Relaxed structures: R3m MoS2(0001) on P63mc ZnO(0001)B

4 cells of MoS2(0001) on 4 of ZnO(0001)B, with [11-20] along [11-20]; the film is strained by +1.7% and +1.7% in the plane and −0.6% along its normal. The learned potential PET-MAD placed the film on the substrate, for up to three pairs of terminations. DFT then relaxed up to 6 Å on each side of the interface, with the rest of the substrate held and the rest of the film rigid, and the same atoms of each slab alone.

The interface (16 Mo, 36 O, 32 S and 36 Zn atoms), relaxed in r2SCAN+rVV10:
120
Lattice="6.4641 0 0 3.232 5.5981 0 0 0 60.48" pbc="T T F"
Zn 3.262 1.895 7.364
Zn 6.437 1.898 7.369
Zn 4.85 4.635 7.369
O 1.617 0.942 7.623
O 4.85 0.963 7.636
O 3.241 3.739 7.636
O 6.46 3.741 7.64
Zn 4.848 0.887 9.571
Zn 3.189 3.76 9.574
Zn 6.507 3.761 9.577
Zn 1.617 0.937 9.708
O 3.239 1.874 10.25
O 6.459 1.873 10.25
O 4.848 4.663 10.251
O 8.081 4.67 10.289
Zn 3.232 1.866 12.225
Zn 6.464 1.866 12.225
Zn 4.848 4.665 12.225
Zn 8.08 4.665 12.225
O 1.616 0.933 12.851
O 4.848 0.933 12.851
O 3.232 3.732 12.851
O 6.464 3.732 12.851
Zn 1.616 0.933 14.826
Zn 4.848 0.933 14.826
Zn 3.232 3.732 14.826
Zn 6.464 3.732 14.826
O 3.232 1.866 15.451
O 6.464 1.866 15.451
O 4.848 4.665 15.451
O 8.08 4.665 15.451
Zn 3.232 1.866 17.427
Zn 6.464 1.866 17.427
Zn 4.848 4.665 17.427
Zn 8.08 4.665 17.427
O 1.616 0.933 18.053
O 4.848 0.933 18.053
O 3.232 3.732 18.053
O 6.464 3.732 18.053
Zn 1.616 0.933 20.028
Zn 4.848 0.933 20.028
Zn 3.232 3.732 20.028
Zn 6.464 3.732 20.028
O 3.232 1.866 20.653
O 6.464 1.866 20.653
O 4.848 4.665 20.653
O 8.08 4.665 20.653
Zn 3.232 1.866 22.629
Zn 6.464 1.866 22.629
Zn 4.848 4.665 22.629
Zn 8.08 4.665 22.629
O 1.616 0.933 23.254
O 4.848 0.933 23.254
O 3.232 3.732 23.254
O 6.464 3.732 23.254
Zn 1.653 0.953 25.241
Zn 4.814 0.953 25.241
Zn 3.233 3.69 25.241
Zn 6.465 3.731 25.191
O 6.465 1.866 25.786
O 4.849 4.664 25.785
O 8.081 4.664 25.786
O 3.233 1.865 26.017
Zn 6.466 1.99 27.731
Zn 4.959 4.6 27.731
Zn 7.973 4.601 27.732
Zn 3.234 1.864 28.095
O 1.52 0.875 28.479
O 4.949 0.875 28.481
O 6.466 3.731 28.459
O 3.234 3.844 28.479
Zn 3.235 5.596 29.407
S 1.631 2.791 31.595
S 4.862 2.791 31.595
S 6.478 5.591 31.595
S 3.246 5.591 31.676
Mo 6.478 3.724 33.141
Mo 1.651 0.938 33.151
Mo 4.842 0.938 33.152
Mo 3.246 3.701 33.151
S 1.628 2.793 34.688
S 4.865 2.793 34.688
S 3.246 5.59 34.674
S 6.478 5.588 34.688
S 3.251 1.856 37.753
S 6.483 1.856 37.753
S 4.867 4.655 37.753
S 8.099 4.655 37.753
Mo 1.635 2.789 39.295
Mo 4.867 2.789 39.295
Mo 3.251 5.588 39.295
Mo 6.483 5.588 39.295
S 3.251 1.856 40.836
S 6.483 1.856 40.836
S 4.867 4.655 40.836
S 8.099 4.655 40.836
S 1.635 0.923 43.92
S 4.867 0.923 43.92
S 3.251 3.722 43.92
S 6.483 3.722 43.92
Mo 3.251 1.856 45.461
Mo 6.483 1.856 45.461
Mo 4.867 4.655 45.461
Mo 8.099 4.655 45.461
S 1.635 0.923 47.002
S 4.867 0.923 47.002
S 3.251 3.722 47.002
S 6.483 3.722 47.002
S 1.634 2.781 50.03
S 4.866 2.781 50.03
S 3.25 5.58 50.03
S 6.482 5.58 50.03
Mo 1.634 0.917 51.57
Mo 4.866 0.917 51.57
Mo 3.25 3.716 51.57
Mo 6.482 3.716 51.57
S 1.634 2.783 53.11
S 4.866 2.783 53.11
S 3.25 5.582 53.11
S 6.482 5.582 53.11

The strained slab of R3m MoS2(0001) alone (16 Mo and 32 S atoms), relaxed in r2SCAN+rVV10:
48
Lattice="6.4641 0 0 3.232 5.5981 0 0 0 34.56" pbc="T T F"
S 1.639 2.788 6.537
S 4.872 2.788 6.537
S 3.256 5.587 6.537
S 6.488 5.587 6.537
Mo 1.639 0.922 8.074
Mo 4.872 0.922 8.074
Mo 3.256 3.721 8.074
Mo 6.488 3.721 8.074
S 1.639 2.788 9.61
S 4.872 2.788 9.61
S 3.256 5.587 9.61
S 6.488 5.587 9.61
S 3.253 1.855 12.659
S 6.485 1.855 12.659
S 4.869 4.654 12.659
S 8.101 4.654 12.659
Mo 1.637 2.788 14.201
Mo 4.87 2.788 14.201
Mo 3.253 5.587 14.201
Mo 6.486 5.587 14.201
S 3.253 1.856 15.741
S 6.485 1.856 15.741
S 4.869 4.655 15.741
S 8.101 4.655 15.741
S 1.637 0.922 18.826
S 4.869 0.922 18.826
S 3.253 3.721 18.826
S 6.485 3.721 18.826
Mo 3.253 1.855 20.367
Mo 6.486 1.855 20.367
Mo 4.87 4.654 20.367
Mo 8.101 4.654 20.367
S 1.637 0.923 21.908
S 4.869 0.923 21.908
S 3.253 3.722 21.908
S 6.485 3.722 21.908
S 1.637 2.781 24.936
S 4.869 2.781 24.936
S 3.252 5.58 24.936
S 6.485 5.58 24.936
Mo 1.636 0.917 26.476
Mo 4.868 0.917 26.476
Mo 3.252 3.716 26.476
Mo 6.484 3.716 26.476
S 1.636 2.782 28.016
S 4.868 2.782 28.016
S 3.252 5.581 28.016
S 6.484 5.581 28.016

The interface (16 Mo, 36 O, 32 S and 36 Zn atoms), relaxed in r2SCAN+rVV10:
120
Lattice="6.4641 0 0 3.232 5.5981 0 0 0 60.48" pbc="T T F"
O 6.467 0.006 7.003
Zn 1.461 0.849 8.03
Zn 5.008 0.848 8.029
Zn 3.236 3.92 8.027
O 3.234 1.876 8.462
Zn 6.466 3.741 8.666
O 6.464 1.903 8.922
O 4.874 4.66 8.927
O 8.056 4.659 8.925
Zn 3.234 1.869 10.541
Zn 6.466 1.839 10.872
Zn 4.822 4.685 10.876
Zn 8.108 4.684 10.874
O 1.668 0.968 11.408
O 4.8 0.967 11.406
O 3.234 3.676 11.407
O 6.465 3.735 11.443
Zn 1.616 0.933 13.387
Zn 4.848 0.933 13.387
Zn 3.232 3.732 13.387
Zn 6.464 3.732 13.387
O 3.232 1.866 14.012
O 6.464 1.866 14.012
O 4.848 4.665 14.012
O 8.08 4.665 14.012
Zn 3.232 1.866 15.988
Zn 6.464 1.866 15.988
Zn 4.848 4.665 15.988
Zn 8.08 4.665 15.988
O 1.616 0.933 16.613
O 4.848 0.933 16.613
O 3.232 3.732 16.613
O 6.464 3.732 16.613
Zn 1.616 0.933 18.589
Zn 4.848 0.933 18.589
Zn 3.232 3.732 18.589
Zn 6.464 3.732 18.589
O 3.232 1.866 19.214
O 6.464 1.866 19.214
O 4.848 4.665 19.214
O 8.08 4.665 19.214
Zn 3.232 1.866 21.19
Zn 6.464 1.866 21.19
Zn 4.848 4.665 21.19
Zn 8.08 4.665 21.19
O 1.616 0.933 21.815
O 4.848 0.933 21.815
O 3.232 3.732 21.815
O 6.464 3.732 21.815
Zn 1.616 0.933 23.791
Zn 4.848 0.933 23.791
Zn 3.232 3.732 23.791
Zn 6.464 3.732 23.791
O 3.232 1.866 24.416
O 6.464 1.866 24.416
O 4.848 4.665 24.416
O 8.08 4.665 24.416
Zn 3.223 1.861 26.383
Zn 6.473 1.86 26.383
Zn 4.848 4.675 26.383
Zn 8.08 4.664 26.376
O 1.616 0.933 26.951
O 4.848 0.916 27.034
O 3.218 3.74 27.034
O 6.478 3.74 27.033
Zn 1.616 0.934 28.967
Zn 4.848 1.174 28.979
Zn 3.441 3.612 28.98
Zn 6.256 3.612 28.979
O 3.196 1.846 29.51
O 6.5 1.846 29.51
O 4.848 4.707 29.509
S 4.85 0.922 32.037
S 3.217 3.75 32.037
S 6.483 3.75 32.036
S 1.618 0.941 32.052
Mo 4.85 2.808 33.548
Mo 3.232 0.01 33.579
Mo 6.469 0.01 33.579
Mo 8.082 2.804 33.579
S 1.618 0.941 35.121
S 4.85 0.951 35.104
S 3.243 3.736 35.104
S 6.458 3.736 35.104
S 3.235 1.879 38.158
S 6.467 1.879 38.158
S 4.851 4.678 38.158
S 8.083 4.678 38.158
Mo 1.619 0.947 39.699
Mo 4.851 0.947 39.699
Mo 3.235 3.746 39.699
Mo 6.468 3.746 39.699
S 3.235 1.879 41.24
S 6.467 1.879 41.24
S 4.851 4.678 41.24
S 8.083 4.678 41.24
S 3.235 0.013 44.324
S 6.467 0.013 44.324
S 4.851 2.812 44.324
S 8.083 2.812 44.324
Mo 3.235 1.88 45.866
Mo 6.468 1.88 45.866
Mo 4.851 4.679 45.866
Mo 8.084 4.679 45.866
S 3.235 0.013 47.407
S 6.467 0.013 47.407
S 4.851 2.812 47.407
S 8.083 2.812 47.407
S 1.619 0.954 50.434
S 4.851 0.954 50.434
S 3.235 3.753 50.434
S 6.467 3.753 50.434
Mo 3.234 0.019 51.974
Mo 6.466 0.019 51.974
Mo 4.85 2.818 51.974
Mo 8.082 2.818 51.974
S 1.618 0.953 53.515
S 4.85 0.953 53.515
S 3.234 3.752 53.515
S 6.466 3.752 53.515
